Relaxed structures: amorphous Ge42P14Te44

A learned potential made each cell by melting and quenching, and DFT then relaxed it at 0 K.

A cell of the glass, with its volume free (Ge42P14Te44), relaxed in r2SCAN+rVV10:
100
Lattice="14.204 0 0 0 14.204 0 0 0 14.204" pbc="T T T"
Ge 10.229 12.628 0.151
Ge 2.356 0.945 0.357
Ge 2.41 11.016 0.645
Te 8.818 5.082 0.898
P 12.63 4.816 1.192
Te 13.263 0.778 1.302
Ge 5.59 5.674 1.346
Te 4.958 2.992 1.376
Te 6.586 13.463 1.414
Ge 0.775 5.755 1.48
Ge 6.44 10.719 1.456
Te 11.339 8.535 1.848
Te 3.362 7.23 1.862
Ge 11.682 2.731 1.961
Ge 9.198 2.146 2.203
Ge 13.921 8.223 2.266
Ge 11.046 5.99 2.667
Te 0.013 10.906 2.8
Te 2.347 13.824 2.815
Te 1.65 3.717 3.036
Te 7.297 7.919 2.958
Te 9.807 13.98 3.201
Ge 0.142 1.249 3.738
Te 4.526 11.12 3.887
Ge 6.178 13.374 4.228
Ge 8.056 3.22 4.298
Te 5.621 4.335 4.472
Te 12.025 3.034 4.595
Te 4.062 0.834 4.703
Te 13.402 6.899 4.762
Ge 6.54 9.665 4.752
Ge 10.219 8.835 5.003
Ge 7.158 6.355 5.115
Te 8.639 11.18 5.136
Ge 0.996 5.007 5.225
Ge 14.019 10.97 5.339
Ge 10.656 0.765 5.519
Te 9.439 5.11 5.554
P 12.015 10.092 6.15
Te 13.771 13.465 6.056
Te 8.034 1.339 6.201
Te 1.987 9.711 6.167
Te 3.127 6.098 6.292
Ge 3.144 12.378 6.324
Ge 11.188 12.39 6.264
Te 6.05 8.103 6.849
Te 0.72 3.099 7.034
Ge 5.104 2.526 7.505
Te 9.959 7.776 7.743
Te 5.403 11.686 7.708
Ge 3.058 3.996 7.9
Ge 8.043 9.636 8.078
Te 11.562 2.017 8.435
Ge 8.879 3.086 8.511
Te 6.583 4.626 8.47
Ge 12.011 9.381 8.456
Te 13.802 7.295 8.593
Ge 1.231 9.363 8.657
Te 10.019 12.416 8.743
Te 2.046 13.178 9.07
Ge 7.104 13.933 9.298
Te 14.044 11.401 9.502
Te 4.652 1.061 9.774
P 9.902 4.861 9.896
Ge 3.972 11.625 9.927
Ge 14.049 4.49 10.121
Te 2.901 5.238 10.229
Te 3.273 9.079 10.229
Ge 11.696 13.974 10.201
P 8.143 1.666 10.315
P 11.652 3.64 10.406
Te 7.069 8.74 10.579
Ge 10.81 10.386 10.851
Ge 6.428 3.482 11.126
Te 0.513 2.165 11.29
P 9.899 0.945 11.386
Ge 13.768 8.019 11.491
P 7.299 12.759 11.494
P 8.538 4.775 11.592
Ge 8.454 10.66 11.61
Te 11.147 7.876 11.929
Ge 4.98 12.517 12.146
Ge 2.732 3.358 12.245
P 13.988 5.706 12.256
Te 12.1 11.968 12.534
Ge 11.76 2.771 12.71
Te 5.534 5.922 12.815
Ge 8.063 6.879 12.808
P 8.773 13.923 12.796
P 9.407 3.532 13.202
Te 1.556 12.959 13.187
P 12.125 5.193 13.315
Ge 2.889 7.399 13.386
P 5.955 2.169 13.462
P 1.538 5.267 13.464
Te 4.838 10.233 13.514
Ge 4.719 0.165 13.892
Te 0.673 9.086 13.91
Ge 8.139 1.67 14.107
Te 8.771 10.313 14.173

A cell of the glass, with its volume free (Ge42P14Te44), relaxed in r2SCAN+rVV10:
100
Lattice="14.1724 0 0 0 14.1724 0 0 0 14.1724" pbc="T T T"
Ge 11.133 0.877 0.088
Ge 2.231 10.592 0.121
Ge 7.287 9.12 0.2
P 9.773 9.475 0.331
Ge 4.571 5.668 0.452
Ge 9.629 11.83 0.594
Te 4.277 12.199 1.042
P 6.735 6.912 1.214
Te 2.555 1.585 1.438
Te 0.304 12.185 1.441
Ge 10.611 7.634 1.788
Te 3.035 8.672 1.912
Te 5.304 2.086 2.014
Te 8.515 3.359 1.997
Ge 12.014 3.977 2.037
P 11.59 0.068 2.227
Te 0.431 4.698 2.212
Te 13.197 8.51 2.199
Te 7.065 10.509 2.623
Ge 2.22 13.446 2.948
Ge 9.603 13.094 2.989
P 7.351 6.979 3.277
P 12.065 1.811 3.448
Ge 8.94 8.789 3.481
Ge 13.61 10.742 3.512
P 8.695 1.456 3.71
Ge 1.183 6.95 3.654
Ge 4.519 9.941 3.798
Ge 0.135 0.877 4.013
Ge 8.695 5.096 4.024
Te 3.8 5.424 3.972
Te 11.236 5.653 4.118
Ge 5.313 7.541 4.448
Te 11.231 11.24 4.514
P 10.413 2.228 4.913
Te 1.482 2.998 4.977
P 7.024 1.847 5.098
Te 1.294 10.15 5.286
Te 7.244 12.22 5.738
Te 8.672 8.473 6.061
Ge 11.9 7.892 6.216
Te 7.775 4.022 6.334
P 10.366 0.596 6.421
Te 0.222 6.623 6.399
Te 3.721 13.691 6.401
Te 13.678 14.036 6.38
Ge 1.486 12.375 6.645
Ge 8.026 0.342 6.668
Ge 3.339 5.274 6.674
Ge 2.538 1.786 7.064
Te 5.461 7.08 7.111
Ge 9.139 10.869 7.079
Ge 11.48 12.103 7.13
Te 12.578 3.671 7.285
Te 4.275 9.697 7.317
Te 4.768 3.088 7.536
Ge 11.433 6.001 7.881
Ge 10.789 2.054 8.282
Te 12.017 9.57 8.432
Ge 5.793 11.981 8.597
Te 9.038 5.858 8.836
Ge 0.308 8.093 8.779
Ge 8.669 3.134 9.147
Te 1.157 11.575 9.12
Te 7.374 0.271 9.209
Te 7.705 10.1 9.224
Te 1.251 1.631 9.343
Te 2.314 5.81 9.552
Ge 3.088 9.563 9.811
Te 12.074 0.383 9.879
P 12.763 6.56 9.852
Ge 2.877 13.424 10.172
Ge 3.486 3.077 10.367
Ge 4.657 6.985 10.376
P 13.535 4.615 10.575
Te 6.036 4.643 10.77
Te 4.709 11.32 11.094
Ge 9.104 11.265 11.138
Ge 9.921 13.676 11.098
P 1.041 5.488 11.744
Te 9.66 3.539 11.787
Ge 12.16 7.823 11.829
Te 4.983 1.029 11.945
Te 8.021 7.509 11.941
Te 0.17 9.258 12.132
Ge 10.066 9.149 12.192
Te 1.287 13.339 12.373
Ge 12.161 4.316 12.483
Te 2.297 3.655 12.803
Ge 8.962 1.208 12.914
Te 4.141 7.697 12.855
Te 7.489 12.048 13.124
Te 11.63 12.664 13.131
P 6.336 4.597 13.222
Te 13.292 2.233 13.601
P 12.278 6.351 13.662
Ge 0.551 6.979 13.697
Ge 3.338 14.108 13.7
Ge 6.533 2.239 13.793
Ge 8.392 5.692 14.03

A cell of the glass, with its volume free (Ge42P14Te44), relaxed in r2SCAN+rVV10:
100
Lattice="14.3135 0 0 0 14.3135 0 0 0 14.3135" pbc="T T T"
Te 7.597 5.363 0.125
Ge 1.418 12.443 0.121
P 13.666 1.486 0.296
Ge 10.398 3.056 0.36
Te 7.724 1.581 0.648
Te 7.529 11.502 0.573
Ge 12.441 6.583 0.735
Te 5.147 8.802 0.665
P 14.277 3.556 1.083
Te 0.652 6.99 1.239
P 0.202 14.171 1.51
Ge 7.193 7.354 1.732
Te 13.033 10.532 1.742
Ge 3.845 0.891 1.779
Te 3.593 12.317 1.789
Ge 8.706 13.664 1.794
Te 4.116 3.74 1.89
P 10.968 0.142 1.978
Te 9.366 8.919 2.117
Ge 12.705 13.006 2.684
Ge 6.708 3.022 2.837
Ge 11.033 6.984 2.8
P 1.693 0.579 2.898
P 13.495 3.736 3.132
Te 9.603 4.868 3.397
Ge 4.734 9.001 3.387
Ge 0.369 5.821 3.596
Te 5.466 0.817 3.872
Te 5.887 6.643 3.87
Ge 1.75 12.374 3.886
Ge 0.832 2.387 4.137
Te 2.209 9.312 4.268
Ge 7.884 13.577 4.264
Te 9.529 1.505 4.35
Te 6.225 11.009 4.352
Te 12.763 7.271 4.757
Te 10.17 11.881 4.892
Ge 2.446 6.168 5.146
Te 3.011 3.439 5.211
Ge 12.363 13.518 5.18
Ge 9.29 5.492 5.945
Te 13.833 11.398 6.001
Ge 11.618 9.731 6.074
Te 3.026 13.333 6.133
Te 8.915 8.023 6.269
Te 14.042 1.621 6.355
Te 6.929 4.153 6.506
Ge 3.452 9.706 6.618
Ge 8.415 1.93 6.672
Ge 5.061 11.636 6.689
Te 5.134 7.814 7.17
Te 7.166 14.078 7.333
Ge 1.441 3.426 7.446
Te 0.933 6.032 7.428
Te 11.134 4.672 7.631
Ge 9.411 12.563 7.71
Te 11.434 0.096 7.854
Ge 1.091 12.476 8.103
Ge 10.129 2.367 8.334
Te 1.759 9.816 8.622
Te 11.708 9.473 8.809
Te 3.002 1.933 9.025
Ge 4.189 6.008 9.046
Te 7.561 9.946 9.015
Ge 9.409 7.886 9.052
Te 6.76 4.953 9.165
Ge 12.847 11.838 9.615
Ge 4.609 9.741 9.807
Te 13.335 3.428 9.899
Te 4.867 13.902 10.052
Ge 13.906 0.805 10.2
P 9.126 13.049 10.269
Ge 3.582 3.922 10.658
Ge 10.111 1.961 10.797
Ge 2.541 12.88 10.86
P 7.795 11.463 10.972
Te 13.467 7.204 11.217
Te 5.228 7.401 11.234
P 11.164 12.814 11.162
P 11.869 0.567 11.473
Te 0.015 11.164 11.766
Te 8.268 0.439 11.943
Ge 13.723 4.776 12.117
Te 9.843 4.099 12.189
Te 5.34 2.718 12.345
Te 9.4 8.115 12.307
Te 3.89 10.986 12.286
Ge 5.915 12.889 12.38
Ge 0.664 1.428 12.481
Te 1.826 3.848 12.797
Ge 8.978 10.644 12.832
P 2.324 14.18 12.962
Ge 11.891 8.07 13.117
P 10.803 12.052 13.222
Ge 3.618 6.939 13.418
Ge 12.506 10.456 13.496
Ge 4.519 0.466 13.688
Ge 5.048 4.861 14.01
P 12.568 4.36 14.208
P 11.556 0.86 14.303

A cell of the glass, with its volume free (Ge42P14Te44), relaxed in r2SCAN+rVV10:
100
Lattice="14.4103 0 0 0 14.4103 0 0 0 14.4103" pbc="T T T"
Te 10.034 11.771 0.068
Te 13.845 3.544 0.237
Te 14.264 13.416 0.234
Ge 12.064 8.447 0.25
Te 4.731 7.728 0.417
Ge 7.948 10.201 0.388
Ge 7.326 6.616 0.605
Ge 3.379 11.578 0.56
Ge 2.388 13.919 0.656
P 9.762 0.997 0.79
Ge 11.426 4.241 0.839
Ge 5.384 3.516 1.036
P 14.249 11.027 0.992
Te 2.774 4.208 1.256
Te 5.712 0.951 1.471
Te 5.808 11.519 1.562
Ge 11.231 13.85 2.021
P 1.702 10.759 2.099
Ge 3.241 6.624 2.231
Te 8.709 8.412 2.153
Te 7.328 4.59 2.403
Ge 1.408 8.383 2.519
Ge 8.538 1.664 2.689
Te 2.142 0.154 3.178
Te 10.809 4.917 3.305
Te 13.463 7.372 3.297
Te 12.837 1.088 3.495
Te 8.881 13.505 3.459
Ge 4.562 0.861 3.897
Ge 10.687 2.382 3.946
Te 11.864 11.277 3.931
P 5.216 8.449 4.083
P 4.459 6.373 4.196
Ge 3.34 11.755 4.199
Ge 7.495 7.953 4.81
P 2.116 8.539 4.895
Ge 12.766 9.136 5.111
P 2.524 6.385 5.277
Te 5.567 13.25 5.25
Te 4.328 2.928 5.389
P 3.935 9.558 5.49
Ge 7.123 2.992 5.872
Te 7.717 10.388 5.933
Te 1.203 12.144 5.855
P 9.794 2.104 6.043
Ge 11.504 12.933 5.986
Te 0.834 1.541 6.11
Ge 9.25 14.147 6.101
Ge 0.528 9.694 6.218
Te 10.969 7.647 6.301
Te 7.14 5.544 6.83
Ge 13.266 0.028 6.973
Te 13.624 5.093 7.228
P 3.303 6.228 7.308
Ge 9.72 9.654 7.441
Ge 4.106 14.385 7.475
Te 11.493 1.785 7.851
Ge 3.831 8.549 7.914
Te 11.533 11.369 8.153
Ge 1.199 6.401 8.309
Te 7.626 2.256 8.526
P 7.655 12.577 8.595
Ge 0.97 1.692 8.7
Ge 6.372 8.668 8.747
Te 1.047 9.034 8.719
Te 3.65 11.997 8.732
Ge 6.226 0.043 8.897
Ge 9.913 6.509 9.034
Ge 6.223 4.615 9.267
Ge 14.025 3.657 9.381
P 8.828 8.66 9.388
Ge 6.003 11.1 9.38
Te 14.236 13.932 9.472
Te 3.322 2.075 9.648
Te 12.21 7.42 10.247
Te 1.283 5.293 10.671
Te 4.754 7.54 10.676
Ge 8.698 12.3 10.684
Te 11.865 3.491 10.892
Te 8.438 5.183 10.896
Ge 2.976 14.211 11.142
Ge 9.45 9.946 11.307
Te 9.721 0.098 11.515
Te 5.69 0.166 11.532
Te 13.208 11.153 11.592
Te 6.364 11.718 12.053
Ge 13.058 5.627 12.209
Ge 11.634 9.154 12.174
Ge 6.836 6.827 12.354
P 7.609 9.302 12.639
Te 2.889 10.803 12.551
Te 5.557 4.029 12.89
Ge 12.41 1.776 13.026
Ge 3.433 5.715 13.272
Ge 0.473 10.195 13.306
Te 2.459 1.469 13.409
Te 10.703 6.259 13.752
Ge 8.456 13.887 13.822
Te 0.251 7.656 13.907
P 10.257 2.666 13.951

A cell of the glass, with its volume free (Ge42P14Te44), relaxed in r2SCAN+rVV10:
100
Lattice="14.2316 0 0 0 14.2316 0 0 0 14.2316" pbc="T T T"
Te 6.645 0.96 0.18
Te 2.967 3.066 0.227
Ge 11.898 10.929 0.193
Te 0.179 14.126 0.201
Te 9.137 7.714 0.432
Te 9.458 11.966 0.77
Ge 11.656 5.573 0.904
Te 3.591 6.718 0.925
Ge 7.934 9.882 1.12
Ge 5.557 3.161 1.202
Te 13.637 3.716 1.314
Ge 1.968 1.119 1.661
Ge 4.103 9.155 1.811
Te 1.789 10.497 1.802
Te 10.701 0.937 1.925
Te 8.389 4.157 1.961
Ge 0.125 8.308 2.073
Ge 7.306 6.659 2.168
P 12.268 9.578 2.28
Te 3.939 13.686 2.27
P 11.748 6.003 3.328
Te 7.46 13.648 3.362
P 7.747 9.888 3.501
Ge 10.857 8.152 3.696
Te 13.031 11.503 3.691
Ge 10.102 4.316 3.83
Ge 1.247 1.994 3.897
Ge 13.356 3.232 3.913
P 8.517 7.888 3.94
Ge 5.48 9.319 3.948
P 11.224 2.2 3.962
Ge 5.15 2.746 4.253
Te 2.77 4.059 4.292
P 4.145 0.506 4.489
Ge 1.319 10.743 4.571
Te 1.149 7.907 4.735
Te 9.749 12.839 4.756
Ge 13.326 5.577 5.133
Te 5.501 7.179 5.415
Ge 5.892 13.461 5.426
Te 1.865 0.097 5.576
Te 4.721 11.061 5.789
Ge 10.335 0.889 6.063
Te 8.917 4.629 6.124
Te 11.468 8.499 6.169
Ge 8.11 7.656 6.394
Ge 11.987 11.282 6.519
Te 12.743 13.955 6.532
Te 5.688 2.86 6.998
Ge 11.305 5.566 7.047
Te 7.817 10.644 7.194
Ge 0.685 8.316 7.325
Ge 6.931 0.445 7.413
Te 0.204 10.9 7.717
Te 1.866 4.295 7.778
Te 12.446 3.209 7.903
Ge 4.026 5.924 8.153
Ge 3.248 1.748 8.328
Ge 9.55 13.484 8.461
P 13.436 6.927 8.581
Te 10.252 10.876 8.714
Te 2.95 8.443 8.798
Te 4.957 13.348 8.797
Te 10.273 6.351 9.396
Ge 6.118 10.204 9.38
Ge 14.185 4.779 9.586
Te 1.03 0.247 9.67
Ge 8.671 4.156 9.787
Te 11.728 0.237 9.917
Ge 10.957 2.816 10.11
Te 7.059 7.7 10.087
P 13.405 8.155 10.345
Ge 12.753 10.548 10.376
Ge 2.422 12.33 10.376
P 4.013 5.697 10.563
P 3.86 2.404 10.671
Ge 8.541 13.368 10.742
P 7.514 1.224 10.887
P 5.337 4.002 10.861
Ge 5.278 0.573 10.957
Ge 1.432 8.009 10.979
Te 7.491 11.152 11.512
Ge 5.015 7.564 11.67
Ge 4.101 9.948 11.682
Te 12.938 3.479 11.786
Te 1.846 5.54 11.824
Ge 11.857 7.093 11.918
Ge 1.912 1.431 12.172
Te 0.512 11.276 12.178
Te 10.843 9.586 12.276
Te 10.769 13.417 12.351
Te 8.565 4.559 12.522
Te 3.666 13.499 12.62
P 2.022 9.317 12.766
Ge 8.723 1.803 12.915
Ge 5.953 4.404 13.207
P 5.657 6.713 13.746
Te 13.645 7.113 14.015
Ge 12.393 1.726 14.159
Te 5.485 10.485 14.206

A cell of the glass, with its volume free (Ge42P14Te44), relaxed in r2SCAN+rVV10:
100
Lattice="14.2125 0 0 0 14.2125 0 0 0 14.2125" pbc="T T T"
Te 8.321 10.702 0.179
Te 12.017 9.443 0.49
P 11.106 13.201 0.502
Ge 0.965 4.374 0.596
Te 4.092 10.831 0.592
Te 0.75 12.566 0.564
Te 7.013 0.669 0.684
Ge 5.555 4.906 0.722
Te 2.905 1.006 0.969
Ge 7.54 3.237 0.998
Ge 8.743 7.835 0.99
Ge 11.559 4.37 1.087
Ge 0.281 6.673 1.517
Ge 12.921 0.372 1.579
Ge 6.315 10.389 1.83
Ge 10.432 11.229 1.85
Te 2.895 6.759 2.294
Ge 2.494 9.403 2.313
Ge 4.42 13.524 2.413
Te 10.909 2.187 2.65
Te 1.931 3.014 2.675
Te 10.117 6.111 2.736
Te 6.662 7.984 2.743
Ge 0.433 11.038 2.767
Ge 8.814 13.405 3.384
P 7.708 3.13 3.463
P 5.466 3.379 3.671
Te 12.747 13.14 3.871
Te 6.601 11.919 3.988
P 5.4 1.172 4.108
Te 2.404 12.542 4.118
P 7.607 1.123 4.367
Te 13.913 7.616 4.549
Ge 1.415 5.548 4.635
Ge 9.312 4.505 4.664
Te 3.493 10.01 4.746
Ge 8.497 9.956 4.746
Ge 11.692 3.42 5.021
Te 13.43 0.872 5.703
Te 9.895 12.235 5.688
Te 7.576 6.123 5.797
Ge 4.705 3.992 5.945
Te 3.662 6.541 5.864
P 5.09 0.825 6.233
Te 10.889 8.683 6.35
Ge 3.046 2.095 6.408
Ge 12.522 6.289 6.626
Te 10.775 1.495 6.663
Ge 1.112 8.858 6.793
Ge 7.338 1.642 6.9
Te 6.848 9.544 6.891
Te 14.013 11.266 7.014
Te 0.309 4.152 7.102
Ge 6.642 4.301 7.576
Ge 8.763 7.824 7.737
Te 3.448 12.59 7.845
Ge 8.598 11.63 7.958
P 7.479 13.824 8.365
Te 10.472 5.048 8.54
Ge 3.468 6.821 8.574
Ge 12.213 9.761 8.575
Te 3.229 9.537 8.663
Te 13.736 7.496 8.759
Ge 2.065 4.736 8.933
Te 3.695 2.585 8.995
Ge 1.067 12.486 9.32
Ge 11.814 2.841 9.447
Te 5.862 6.19 9.351
Te 11.085 12.548 9.371
Te 14.111 0.718 9.46
Ge 5.521 12.946 9.46
Ge 9.128 14.21 10.023
Te 9.302 8.588 10.311
P 9.705 2.205 10.702
Te 6.172 10.68 10.728
Ge 10.232 6.228 10.834
Te 7.204 3.049 11.037
P 1.104 4.089 10.979
Ge 1.767 1.737 11.058
Te 0.256 10.351 11.054
P 4.963 0.014 11.285
Ge 3.494 10.197 11.428
Ge 13.02 4.045 11.506
Ge 10.238 11.384 11.732
Te 2.891 12.917 11.748
P 8.513 13.097 11.963
Ge 8.587 4.964 12.194
Te 12.284 6.424 12.41
Te 3.274 7.165 12.452
Ge 6.226 12.661 12.696
P 11.853 12.92 12.702
P 10.467 1.99 12.776
Te 4.73 3.347 12.84
Ge 2.493 4.725 12.825
Ge 13.328 11.219 13.271
Te 7.005 6.651 13.354
Te 13.733 2.497 13.575
Te 0.973 8.243 13.61
Ge 9.302 0.187 13.728
P 9.585 3.671 13.933
